Relaxed structures from a DFT study of interstitial B at the Lomer edge dislocation in Si (Fd-3m)

They can include metastable forms and reference structures, such as a clean host or a free molecule. Learned potentials proposed many of the starting structures, and made any amorphous part.

The defect in the dipole's cell (BSi560, charge +1), relaxed in r2SCAN:
561
Lattice="19.118 -19.3038 -1.9265 19.1181 19.3038 1.9234 0 0 15.3992" pbc="T T T"
Si 29.393 -4.642 -0.062
Si 19.212 -17.246 -0.002
Si 21.226 -15.862 -0.002
Si 17.402 -15.839 -0.002
Si 15.891 -11.687 -0.001
Si 19.628 -11.74 -0.002
Si 23.47 -11.727 -0.003
Si 12.126 -11.564 -0.001
Si 25.45 -10.362 -0.003
Si 14.048 -10.3 -0.002
Si 17.78 -10.324 -0.002
Si 21.55 -10.343 -0.003
Si 8.277 -6.478 -0.001
Si 12.112 -6.478 -0.002
Si 15.817 -6.316 -0.002
Si 19.513 -6.199 -0.005
Si 23.379 -6.167 -0.005
Si 31.344 -6.086 -0.026
Si 27.353 -6.021 0.015
Si 10.194 -5.241 -0.001
Si 6.498 -5.026 -0.002
Si 13.892 -5.027 -0.002
Si 17.563 -4.816 -0.003
Si 21.371 -4.804 -0.005
Si 25.264 -4.728 -0.009
Si 33.391 -4.75 -0.013
Si 9.002 -1.246 -0.002
Si 11.38 -1.246 -0.002
Si 5.423 -0.764 -0.002
Si 14.955 -0.764 -0.003
Si 1.563 -0.707 -0.003
Si 18.811 -0.704 -0.006
Si 22.658 -0.652 -0.015
Si 35.94 -0.664 -0.01
Si 32.017 -0.532 -0.027
Si 18.875 -18.588 1.926
Si 17.585 -14.485 1.924
Si 21.401 -14.492 1.923
Si 19.535 -13.106 1.923
Si 23.4 -13.129 1.922
Si 15.825 -13.001 1.923
Si 10.195 -9.019 1.924
Si 14.047 -9.016 1.924
Si 17.777 -8.988 1.923
Si 21.545 -8.954 1.922
Si 25.446 -8.928 1.922
Si 29.32 -8.926 1.922
Si 8.266 -7.752 1.924
Si 12.125 -7.752 1.924
Si 15.889 -7.627 1.923
Si 19.619 -7.563 1.923
Si 23.463 -7.565 1.922
Si 27.38 -7.484 1.922
Si 10.192 -3.997 1.924
Si 6.594 -3.727 1.924
Si 13.79 -3.729 1.924
Si 17.347 -3.464 1.923
Si 21.119 -3.447 1.923
Si 24.927 -3.372 1.922
Si 33.651 -3.378 1.922
Si 29.914 -3.341 1.922
Si 8.509 -2.478 1.924
Si 11.875 -2.478 1.924
B 28.254 -2.421 1.924
Si 5.008 -2.096 1.925
Si 15.372 -2.095 1.923
Si 19.137 -2.044 1.923
Si 22.911 -2.003 1.923
Si 35.677 -2.017 1.922
Si 31.869 -1.879 1.922
Si 26.507 -1.641 1.924
Si 7.942 1.899 1.924
Si 12.437 1.899 1.924
Si 3.948 2.025 1.924
Si 16.43 2.027 1.923
Si 20.281 2.065 1.923
Si 24.061 2.134 1.923
Si 34.535 2.104 1.922
Si 27.609 2.491 1.922
Si 30.993 2.464 1.923
Si 10.19 3.116 1.924
Si 6.05 3.349 1.924
Si 14.33 3.347 1.924
Si 18.269 3.444 1.923
Si 22.082 3.483 1.924
Si 25.684 3.731 1.923
Si 32.92 3.71 1.922
Si 29.312 3.989 1.923
Si 8.258 7.49 1.924
Si 12.132 7.486 1.923
Si 16.04 7.569 1.923
Si 19.877 7.567 1.923
Si 23.613 7.623 1.923
Si 27.381 7.741 1.923
Si 10.196 8.931 1.923
Si 14.063 8.93 1.921
Si 17.957 8.958 1.923
Si 21.725 8.984 1.923
Si 25.459 9.006 1.923
Si 29.313 9.005 1.922
Si 23.692 12.988 1.922
Si 16.149 13.121 1.917
Si 19.998 13.103 1.921
Si 18.143 14.495 1.921
Si 21.946 14.486 1.923
Si 21.226 -15.861 3.849
Si 15.891 -11.688 3.848
Si 19.628 -11.74 3.848
Si 23.47 -11.727 3.847
Si 12.126 -11.564 3.849
Si 25.45 -10.361 3.848
Si 14.048 -10.3 3.849
Si 17.779 -10.324 3.848
Si 21.55 -10.343 3.848
Si 8.278 -6.478 3.85
Si 12.112 -6.478 3.849
Si 15.817 -6.317 3.85
Si 23.379 -6.167 3.849
Si 27.353 -6.02 3.829
Si 10.195 -5.241 3.849
Si 6.498 -5.026 3.85
Si 13.892 -5.027 3.85
Si 17.562 -4.816 3.849
Si 9.002 -1.246 3.849
Si 14.955 -0.763 3.85
Si 7.552 0.549 3.85
Si 12.828 0.549 3.85
Si 16.757 0.674 3.85
Si 28.102 1.249 3.837
Si 30.496 1.213 3.836
Si 10.191 4.578 3.849
Si 6.173 4.746 3.849
Si 14.211 4.744 3.849
Si 18.101 4.812 3.849
Si 33.014 5.013 3.846
Si 29.312 5.233 3.848
Si 8.232 6.043 3.849
Si 12.152 6.04 3.849
Si 16.103 6.17 3.849
Si 19.962 6.204 3.85
Si 23.673 6.313 3.849
Si 27.391 6.467 3.848
Si 31.234 6.466 3.847
Si 17.969 10.344 3.849
Si 21.732 10.317 3.848
Si 25.462 10.288 3.848
Si 14.079 10.359 3.849
Si 16.055 11.73 3.849
Si 19.891 11.74 3.849
Si 23.621 11.678 3.848
Si 12.154 11.802 3.849
Si 22.152 15.839 3.848
Si 18.368 15.858 3.849
Si 20.356 17.253 3.848
Si 19.213 -17.245 3.851
Si 17.403 -15.838 3.85
Si 19.513 -6.199 3.85
Si 31.344 -6.085 3.87
Si 21.371 -4.804 3.851
Si 25.264 -4.727 3.853
Si 33.391 -4.75 3.858
Si 29.393 -4.641 3.906
Si 11.381 -1.246 3.85
Si 5.423 -0.764 3.851
Si 1.563 -0.707 3.852
Si 18.811 -0.704 3.853
Si 22.659 -0.652 3.861
Si 35.94 -0.664 3.854
Si 32.017 -0.532 3.872
Si 26.519 -0.425 3.945
Si 3.619 0.673 3.851
Si 20.611 0.725 3.852
Si 24.421 0.835 3.884
Si 34.136 0.777 3.853
Si 21.911 4.832 3.852
Si 25.601 5.026 3.85
Si 18.863 -18.591 5.774
Si 17.585 -14.485 5.775
Si 21.401 -14.491 5.773
Si 19.535 -13.105 5.773
Si 23.4 -13.129 5.773
Si 15.823 -13.002 5.772
Si 10.195 -9.019 5.775
Si 14.047 -9.017 5.774
Si 17.776 -8.99 5.774
Si 21.545 -8.954 5.773
Si 25.45 -8.921 5.769
Si 29.316 -8.919 5.771
Si 8.266 -7.752 5.775
Si 12.125 -7.752 5.774
Si 15.888 -7.628 5.775
Si 19.617 -7.565 5.775
Si 23.462 -7.566 5.774
Si 27.379 -7.465 5.768
Si 10.193 -3.995 5.774
Si 6.587 -3.725 5.775
Si 13.799 -3.726 5.774
Si 17.373 -3.461 5.774
Si 21.192 -3.434 5.775
Si 25.134 -3.333 5.777
Si 33.493 -3.344 5.777
Si 29.332 -3.091 5.764
Si 8.506 -2.478 5.774
Si 11.88 -2.479 5.774
Si 4.996 -2.097 5.775
Si 15.389 -2.097 5.774
Si 19.176 -2.049 5.774
Si 23.026 -2.012 5.776
Si 35.594 -2.019 5.775
Si 27.023 -1.886 5.769
Si 31.599 -1.897 5.778
Si 7.943 1.899 5.775
Si 12.438 1.898 5.775
Si 3.948 2.026 5.776
Si 16.432 2.026 5.776
Si 20.281 2.065 5.779
Si 24.054 2.141 5.809
Si 34.538 2.105 5.779
Si 27.616 2.477 5.772
Si 30.996 2.456 5.764
Si 10.19 3.116 5.775
Si 6.05 3.349 5.774
Si 14.331 3.347 5.775
Si 18.27 3.444 5.776
Si 22.078 3.489 5.786
Si 25.692 3.723 5.774
Si 32.92 3.707 5.768
Si 29.314 3.982 5.769
Si 8.258 7.49 5.774
Si 12.132 7.486 5.775
Si 16.04 7.569 5.775
Si 19.877 7.567 5.776
Si 23.613 7.623 5.775
Si 27.382 7.741 5.774
Si 10.197 8.931 5.775
Si 14.064 8.93 5.777
Si 17.957 8.958 5.776
Si 21.725 8.984 5.774
Si 25.46 9.006 5.774
Si 29.313 9.006 5.773
Si 23.693 12.988 5.774
Si 16.149 13.122 5.781
Si 19.998 13.103 5.776
Si 18.143 14.495 5.776
Si 21.946 14.486 5.774
Si 19.209 -17.246 7.698
Si 21.224 -15.862 7.698
Si 17.398 -15.842 7.698
Si 15.889 -11.69 7.699
Si 19.629 -11.739 7.698
Si 23.472 -11.724 7.696
Si 12.126 -11.567 7.699
Si 25.451 -10.357 7.696
Si 10.196 -10.299 7.699
Si 14.048 -10.301 7.699
Si 17.778 -10.326 7.699
Si 21.55 -10.343 7.698
Si 8.276 -6.476 7.699
Si 12.113 -6.477 7.699
Si 15.82 -6.315 7.699
Si 19.52 -6.196 7.698
Si 23.386 -6.162 7.697
Si 27.349 -6.021 7.695
Si 31.285 -6.029 7.697
Si 10.194 -5.24 7.699
Si 6.495 -5.026 7.699
Si 13.894 -5.027 7.699
Si 17.568 -4.817 7.698
Si 21.381 -4.806 7.698
Si 25.278 -4.735 7.698
Si 33.352 -4.742 7.7
Si 29.316 -4.562 7.693
Si 9.002 -1.245 7.699
Si 11.382 -1.246 7.699
Si 5.418 -0.764 7.7
Si 14.964 -0.764 7.699
Si 1.553 -0.708 7.7
Si 18.831 -0.707 7.699
Si 22.701 -0.661 7.701
Si 35.919 -0.665 7.699
Si 26.649 -0.538 7.701
Si 31.974 -0.543 7.701
Si 7.55 0.547 7.699
Si 12.833 0.547 7.699
Si 3.613 0.671 7.7
Si 16.769 0.671 7.699
Si 20.638 0.716 7.698
Si 24.507 0.772 7.702
Si 34.11 0.766 7.698
Si 28.117 1.241 7.695
Si 30.501 1.234 7.697
Si 10.191 4.578 7.699
Si 6.173 4.747 7.699
Si 14.211 4.744 7.7
Si 18.102 4.812 7.701
Si 21.91 4.834 7.709
Si 25.606 5.023 7.699
Si 33.014 5.011 7.694
Si 29.314 5.227 7.696
Si 8.232 6.043 7.699
Si 12.152 6.04 7.7
Si 16.104 6.169 7.701
Si 19.962 6.206 7.703
Si 23.677 6.31 7.699
Si 27.394 6.465 7.698
Si 31.233 6.463 7.696
Si 17.968 10.344 7.702
Si 21.732 10.317 7.7
Si 25.462 10.288 7.699
Si 14.08 10.355 7.708
Si 16.055 11.727 7.706
Si 19.89 11.739 7.701
Si 23.621 11.677 7.699
Si 12.157 11.796 7.722
Si 22.131 15.842 7.699
Si 18.313 15.866 7.7
Si 20.325 17.252 7.699
Si 18.863 -18.591 9.622
Si 17.585 -14.485 9.621
Si 21.402 -14.49 9.621
Si 19.535 -13.105 9.621
Si 23.401 -13.127 9.621
Si 15.823 -13.003 9.625
Si 10.195 -9.018 9.624
Si 14.047 -9.016 9.623
Si 17.777 -8.989 9.623
Si 21.547 -8.952 9.622
Si 25.448 -8.922 9.622
Si 29.313 -8.916 9.622
Si 8.265 -7.751 9.624
Si 12.125 -7.752 9.623
Si 15.889 -7.628 9.623
Si 19.62 -7.564 9.622
Si 23.464 -7.564 9.622
Si 27.376 -7.471 9.622
Si 10.193 -3.994 9.624
Si 6.586 -3.724 9.624
Si 13.8 -3.726 9.623
Si 17.378 -3.461 9.622
Si 21.201 -3.435 9.622
Si 25.151 -3.336 9.622
Si 33.477 -3.341 9.622
Si 29.317 -3.1 9.622
Si 8.506 -2.478 9.623
Si 11.881 -2.479 9.624
Si 4.993 -2.098 9.624
Si 15.392 -2.098 9.623
Si 19.184 -2.051 9.623
Si 23.04 -2.018 9.622
Si 35.583 -2.02 9.622
Si 27.048 -1.893 9.623
Si 31.579 -1.896 9.622
Si 7.941 1.899 9.623
Si 12.44 1.897 9.623
Si 3.946 2.025 9.624
Si 16.438 2.025 9.623
Si 20.294 2.058 9.623
Si 24.09 2.106 9.623
Si 34.53 2.099 9.621
Si 27.619 2.473 9.622
Si 31.001 2.468 9.623
Si 10.19 3.115 9.624
Si 6.049 3.348 9.623
Si 14.334 3.346 9.624
Si 18.279 3.439 9.623
Si 22.102 3.466 9.623
Si 25.697 3.719 9.623
Si 32.923 3.713 9.622
Si 29.312 3.983 9.623
Si 8.257 7.492 9.623
Si 12.129 7.489 9.624
Si 16.039 7.569 9.627
Si 19.875 7.571 9.625
Si 23.615 7.623 9.623
Si 27.385 7.739 9.623
Si 10.193 8.935 9.624
Si 14.063 8.929 9.631
Si 17.955 8.959 9.626
Si 21.726 8.983 9.624
Si 25.462 9.004 9.623
Si 23.687 12.99 9.623
Si 16.125 13.135 9.625
Si 19.987 13.107 9.624
Si 18.125 14.497 9.624
Si 21.937 14.486 9.624
Si 19.213 -17.245 11.545
Si 21.227 -15.861 11.546
Si 17.403 -15.838 11.545
Si 15.891 -11.688 11.548
Si 19.628 -11.74 11.547
Si 23.471 -11.725 11.547
Si 12.126 -11.564 11.548
Si 25.451 -10.357 11.547
Si 14.048 -10.3 11.548
Si 17.779 -10.325 11.547
Si 21.55 -10.344 11.546
Si 8.276 -6.477 11.549
Si 12.112 -6.477 11.548
Si 15.82 -6.315 11.547
Si 19.52 -6.196 11.546
Si 23.386 -6.162 11.546
Si 27.349 -6.021 11.549
Si 31.285 -6.029 11.547
Si 10.194 -5.24 11.548
Si 6.495 -5.026 11.548
Si 13.894 -5.027 11.548
Si 17.568 -4.817 11.547
Si 21.382 -4.806 11.546
Si 25.278 -4.735 11.545
Si 33.352 -4.742 11.545
Si 9.002 -1.245 11.548
Si 11.382 -1.246 11.548
Si 5.418 -0.764 11.549
Si 14.964 -0.764 11.547
Si 1.553 -0.708 11.548
Si 18.831 -0.707 11.546
Si 22.701 -0.662 11.544
Si 35.919 -0.665 11.544
Si 26.649 -0.538 11.545
Si 31.974 -0.543 11.543
Si 7.55 0.547 11.548
Si 12.833 0.547 11.548
Si 3.613 0.671 11.549
Si 16.769 0.671 11.547
Si 20.638 0.716 11.547
Si 24.507 0.772 11.544
Si 34.11 0.766 11.545
Si 28.117 1.24 11.548
Si 30.501 1.234 11.549
Si 10.191 4.578 11.548
Si 6.173 4.747 11.548
Si 14.21 4.744 11.548
Si 18.103 4.81 11.546
Si 21.911 4.833 11.538
Si 25.606 5.022 11.546
Si 33.014 5.011 11.55
Si 29.314 5.227 11.549
Si 8.232 6.044 11.548
Si 12.15 6.041 11.548
Si 16.106 6.165 11.547
Si 19.963 6.204 11.544
Si 23.678 6.31 11.547
Si 27.394 6.464 11.548
Si 31.233 6.463 11.547
Si 17.961 10.349 11.549
Si 21.728 10.319 11.547
Si 25.461 10.289 11.547
Si 14.062 10.374 11.548
Si 16.045 11.734 11.549
Si 19.885 11.741 11.548
Si 23.618 11.678 11.547
Si 12.135 11.828 11.548
Si 22.127 15.843 11.548
Si 18.304 15.868 11.548
Si 20.32 17.252 11.548
Si 29.316 -4.563 11.55
Si 24.055 2.141 13.437
Si 18.875 -18.588 13.47
Si 17.585 -14.485 13.472
Si 21.401 -14.492 13.472
Si 19.535 -13.106 13.472
Si 23.4 -13.129 13.471
Si 15.825 -13.001 13.474
Si 10.195 -9.019 13.473
Si 14.047 -9.017 13.472
Si 17.776 -8.99 13.472
Si 21.545 -8.954 13.471
Si 25.45 -8.922 13.475
Si 29.316 -8.92 13.473
Si 8.265 -7.752 13.473
Si 12.124 -7.752 13.472
Si 15.888 -7.628 13.472
Si 19.618 -7.565 13.47
Si 23.462 -7.566 13.469
Si 27.379 -7.466 13.475
Si 10.193 -3.995 13.473
Si 6.587 -3.725 13.473
Si 13.799 -3.726 13.472
Si 17.373 -3.461 13.471
Si 21.192 -3.434 13.469
Si 25.134 -3.334 13.466
Si 33.493 -3.345 13.467
Si 29.332 -3.092 13.48
Si 8.506 -2.478 13.472
Si 11.88 -2.479 13.473
Si 4.996 -2.097 13.474
Si 15.389 -2.097 13.472
Si 19.176 -2.049 13.471
Si 23.026 -2.012 13.469
Si 35.594 -2.019 13.468
Si 27.024 -1.887 13.476
Si 31.599 -1.897 13.467
Si 7.942 1.899 13.472
Si 12.438 1.898 13.472
Si 3.948 2.026 13.472
Si 16.432 2.025 13.47
Si 20.282 2.064 13.467
Si 34.538 2.105 13.464
Si 27.616 2.477 13.472
Si 30.996 2.456 13.482
Si 10.19 3.116 13.472
Si 6.05 3.349 13.472
Si 14.331 3.347 13.472
Si 18.271 3.443 13.471
Si 22.079 3.488 13.461
Si 25.693 3.723 13.472
Si 32.92 3.707 13.476
Si 29.314 3.982 13.476
Si 8.257 7.492 13.473
Si 12.129 7.489 13.472
Si 16.04 7.567 13.469
Si 19.877 7.566 13.47
Si 23.613 7.623 13.47
Si 27.382 7.741 13.471
Si 10.193 8.935 13.472
Si 14.063 8.929 13.465
Si 17.957 8.956 13.47
Si 21.725 8.983 13.471
Si 25.459 9.005 13.472
Si 29.313 9.005 13.471
Si 23.687 12.99 13.472
Si 16.125 13.135 13.472
Si 19.987 13.107 13.472
Si 18.125 14.497 13.472
Si 21.937 14.486 13.472
Si 26.52 -0.426 15.301
Si 7.552 0.549 15.398
Si 12.828 0.549 15.397
Si 3.619 0.673 15.398
Si 16.757 0.674 15.396
Si 20.611 0.725 15.394
Si 24.422 0.834 15.362
Si 34.136 0.777 15.389
Si 28.103 1.248 15.406
Si 30.496 1.213 15.41
Si 10.191 4.578 15.398
Si 6.173 4.747 15.398
Si 14.21 4.744 15.397
Si 18.101 4.812 15.396
Si 21.911 4.831 15.394
Si 25.601 5.026 15.395
Si 33.014 5.013 15.398
Si 29.312 5.233 15.397
Si 8.232 6.043 15.397
Si 12.152 6.04 15.397
Si 16.103 6.17 15.396
Si 19.962 6.204 15.396
Si 23.673 6.313 15.396
Si 27.391 6.467 15.397
Si 31.234 6.465 15.396
Si 17.969 10.343 15.395
Si 21.731 10.317 15.396
Si 25.461 10.288 15.397
Si 14.08 10.354 15.389
Si 16.055 11.726 15.391
Si 19.89 11.739 15.395
Si 23.62 11.677 15.396
Si 12.158 11.796 15.375
Si 22.131 15.842 15.397
Si 18.313 15.866 15.396
Si 20.325 17.252 15.397
